Relaxed structures from a DFT study of gaseous MnCl(CO); name: carbonylchloromanganese

They can include metastable forms and fragments. An ion may have rearranged or come apart. Learned potentials proposed many of the starting structures.

The neutral form of MnCl(CO) (1 C, 1 Cl, 1 Mn and 1 O atoms, quintet), relaxed in ωB97X-D3(BJ):
4
pbc="F F F"
Mn -0.468 -0.476 -0.213
Cl -1.939 -1.974 -0.855
C 0.82 0.835 0.362
O 1.587 1.616 0.706

The cation of MnCl(CO) (1 C, 1 Cl, 1 Mn and 1 O atoms, charge +1, sextet), relaxed in ωB97X-D3(BJ):
4
pbc="F F F"
Mn -0.582 -0.593 -0.271
Cl -1.992 -2.034 -0.886
C 0.916 0.936 0.408
O 1.657 1.691 0.748

The anion of MnCl(CO) (1 C, 1 Cl, 1 Mn and 1 O atoms, charge -1, quartet), relaxed in ωB97X-D3(BJ):
4
pbc="F F F"
Mn 0.245 0.404 0.406
Cl 1.158 1.884 1.893
C -0.464 -0.755 -0.759
O -0.938 -1.533 -1.54
